Relaxed structures: P63/mmc Re(10-10) on P3121 BiPO4(0001)

7 cells of Re(10-10) on 2 of BiPO4(0001), with [2-423] along [1-210]; the film is strained by +2.3% and −4.5% in the plane and +1.0% along its normal. The learned potential PET-MAD placed the film on the substrate, for up to three pairs of terminations. DFT then relaxed up to 6 Å on each side of the interface, with the rest of the substrate held and the rest of the film rigid, and the same atoms of each slab alone.

The interface (Bi18O72P18Re70), relaxed in r2SCAN+rVV10:
178
Lattice="3.4763 6.0212 0 -10.429 6.0212 0 0 0 44.8" pbc="T T F"
O -0.487 3.239 6.813
O -3.018 3.397 6.8
Bi 1.585 2.76 6.991
O -6.991 9.986 6.999
O -4.482 10.322 7.044
P -1.828 3.402 7.659
P -5.702 9.85 7.85
O -1.625 4.7 8.544
O -5.623 8.475 8.52
Bi -7.048 5.591 8.729
O -1.831 2.278 8.77
Bi -0.023 6.124 8.844
O 1.297 3.933 8.869
O -8.635 7.624 8.865
O -5.782 3.879 8.953
O -1.61 7.516 8.988
O -5.649 10.855 9.08
P 1.505 2.762 9.883
P -1.978 8.721 9.857
O 0.306 2.481 10.767
O -4.311 3.035 10.848
O -3.161 8.364 10.771
O -7.774 9.045 10.836
Bi -1.863 3.18 10.852
O -0.395 5.379 10.892
Bi -5.293 9.07 10.892
O -7.43 5.238 10.973
O -5.662 6.908 11.091
O 1.341 7.026 11.173
P -6.531 6.011 11.973
P 0.468 6.074 11.996
O -5.664 5.075 12.825
O 1.289 5.074 12.825
O -7.398 6.772 13.011
O -0.445 6.772 13.011
Bi 1.666 2.886 13.057
O -0.865 3.001 13.104
Bi -1.81 8.907 13.057
O -4.341 9.022 13.104
O -3.203 3.653 13.289
O -6.679 9.675 13.289
P -1.949 3.376 14.131
P -5.425 9.397 14.131
O -1.563 4.6 14.973
O -5.039 10.621 14.973
O -2.166 2.25 15.159
Bi -6.809 6.021 15.205
Bi 0.144 6.021 15.205
O -5.643 8.271 15.159
O -5.643 3.772 15.251
O 1.31 3.772 15.251
O -8.515 7.442 15.437
O -1.563 7.442 15.437
P 1.527 2.646 16.279
P -1.949 8.667 16.279
O 0.274 2.368 17.121
O -3.203 8.389 17.121
O -4.341 3.02 17.307
O -7.818 9.041 17.307
Bi -1.81 3.135 17.353
O -7.398 5.27 17.399
O -0.445 5.27 17.399
Bi -5.287 9.157 17.353
O -5.664 6.968 17.585
O 1.289 6.968 17.585
P -6.531 6.021 18.427
P 0.421 6.021 18.427
O -5.664 5.075 19.269
O 1.289 5.074 19.269
Bi 1.666 2.886 19.501
O -0.865 3.001 19.547
O -7.398 6.772 19.454
O -0.445 6.772 19.454
Bi -1.81 8.907 19.501
O -4.341 9.022 19.547
O -3.203 3.653 19.733
O -6.679 9.675 19.733
P -1.965 3.313 20.573
P -5.417 9.42 20.568
O -5.052 10.655 21.421
O -2.138 2.101 21.541
O 1.2 3.905 21.607
O -1.629 4.442 21.567
Bi -6.895 6.093 21.623
O -8.47 7.656 21.606
O -5.574 3.751 21.684
Bi -0.051 5.986 21.694
O -1.907 7.316 21.704
O -5.585 8.31 21.658
P 1.604 2.793 22.601
P -1.993 8.553 22.643
O -7.617 9.234 23.412
O 0.421 2.394 23.479
O -4.192 2.564 23.494
O -3.245 8.509 23.538
Bi -1.712 2.68 23.662
O -7.94 6.067 23.68
O 1.811 6.48 23.707
Bi -5.391 9.2 23.722
O -0.344 5.328 24.066
O -5.838 7.177 24.449
P 0.89 5.843 24.797
P -7.218 6.63 24.901
O 1.578 4.736 25.633
O -8.008 7.711 25.681
O 0.647 7.046 25.766
O -7.049 5.423 25.853
Bi -4.971 3.351 26.024
Re 1.737 4.531 27.628
Re 1.257 7.155 27.721
Re -8.231 7.95 27.653
Re -2.739 3.703 27.801
Re -7.736 5.332 27.758
Re -3.256 6.237 27.812
Re -3.717 8.788 27.806
Re -0.218 2.803 28.491
Re -0.733 5.372 28.519
Re -10.206 6.248 28.509
Re -5.743 7.145 28.534
Re -6.266 9.699 28.489
Re -5.225 4.586 28.627
Re -1.26 7.949 28.567
Re 1.486 5.814 30.015
Re -7.976 6.689 30.028
Re -2.479 2.371 30.081
Re -2.998 4.957 30.102
Re -3.486 7.545 30.102
Re -8.458 9.263 30.102
Re -4.002 10.126 30.091
Re -0.025 1.518 30.912
Re -4.977 3.231 30.925
Re -0.504 4.1 30.902
Re -5.493 5.828 30.939
Re -0.987 6.673 30.926
Re -5.983 8.404 30.905
Re -6.467 10.984 30.914
Re -2.744 3.664 32.502
Re 1.725 4.533 32.485
Re -7.717 5.399 32.49
Re -3.239 6.25 32.505
Re 1.23 7.103 32.489
Re -8.212 7.971 32.486
Re -3.74 8.836 32.506
Re -0.263 2.811 33.323
Re -5.229 4.531 33.323
Re -0.76 5.391 33.323
Re -10.195 6.251 33.323
Re -5.726 7.112 33.323
Re -1.256 7.972 33.323
Re -6.222 9.692 33.323
Re -2.498 2.379 34.93
Re -2.995 4.96 34.93
Re 1.474 5.82 34.93
Re -7.961 6.68 34.93
Re -3.492 7.54 34.93
Re -8.458 9.261 34.93
Re -3.988 10.121 34.93
Re -0.015 1.521 35.745
Re -4.981 3.241 35.745
Re -0.512 4.101 35.745
Re -5.478 5.822 35.745
Re -1.008 6.682 35.745
Re -5.974 8.402 35.745
Re -6.471 10.983 35.745
Re -2.747 3.673 37.343
Re 1.723 4.533 37.343
Re -7.713 5.393 37.343
Re -3.243 6.253 37.343
Re 1.226 7.113 37.343
Re -8.209 7.974 37.343
Re -3.74 8.834 37.343
Re -0.262 2.811 38.018
Re -5.228 4.531 38.018
Re -0.759 5.391 38.018
Re -10.195 6.251 38.018
Re -5.725 7.111 38.018
Re -1.256 7.972 38.018
Re -6.222 9.692 38.018

The strained slab of P63/mmc Re(10-10) alone (Re70), relaxed in r2SCAN+rVV10:
70
Lattice="3.4763 6.0212 0 -10.429 6.0212 0 0 0 24" pbc="T T F"
Re -2.757 3.688 6.879
Re 1.712 4.548 6.879
Re -7.723 5.408 6.879
Re -3.254 6.268 6.879
Re 1.216 7.128 6.879
Re -8.22 7.988 6.879
Re -3.751 8.849 6.879
Re -0.275 2.83 7.576
Re -5.241 4.55 7.576
Re -0.771 5.41 7.576
Re -10.207 6.27 7.576
Re -5.738 7.13 7.576
Re -1.268 7.991 7.576
Re -6.234 9.711 7.576
Re -2.51 2.398 9.157
Re -3.006 4.979 9.157
Re 1.463 5.839 9.157
Re -7.972 6.699 9.157
Re -3.503 7.559 9.157
Re -8.469 9.28 9.157
Re -4 10.14 9.157
Re -0.026 1.538 9.99
Re -4.992 3.259 9.99
Re -0.522 4.119 9.99
Re -5.489 5.839 9.99
Re -1.019 6.699 9.99
Re -5.985 8.42 9.99
Re -6.482 11 9.99
Re -2.758 3.689 11.582
Re 1.712 4.549 11.582
Re -7.724 5.409 11.582
Re -3.254 6.269 11.582
Re 1.215 7.129 11.582
Re -8.22 7.99 11.582
Re -3.751 8.85 11.582
Re -0.274 2.829 12.401
Re -5.24 4.549 12.401
Re -0.771 5.409 12.401
Re -10.207 6.269 12.401
Re -5.737 7.129 12.401
Re -1.268 7.99 12.401
Re -6.234 9.71 12.401
Re -2.51 2.397 14.009
Re -3.006 4.978 14.009
Re 1.463 5.838 14.009
Re -7.973 6.698 14.009
Re -3.503 7.558 14.009
Re -8.469 9.278 14.009
Re -4 10.139 14.009
Re -0.026 1.539 14.823
Re -4.993 3.259 14.823
Re -0.523 4.119 14.823
Re -5.489 5.84 14.823
Re -1.02 6.7 14.823
Re -5.986 8.42 14.823
Re -6.482 11.001 14.823
Re -2.758 3.691 16.422
Re 1.712 4.551 16.422
Re -7.724 5.411 16.422
Re -3.255 6.271 16.422
Re 1.215 7.131 16.422
Re -8.221 7.991 16.422
Re -3.751 8.851 16.422
Re -0.274 2.828 17.097
Re -5.24 4.549 17.097
Re -0.77 5.409 17.097
Re -10.206 6.269 17.097
Re -5.737 7.129 17.097
Re -1.267 7.989 17.097
Re -6.233 9.71 17.097
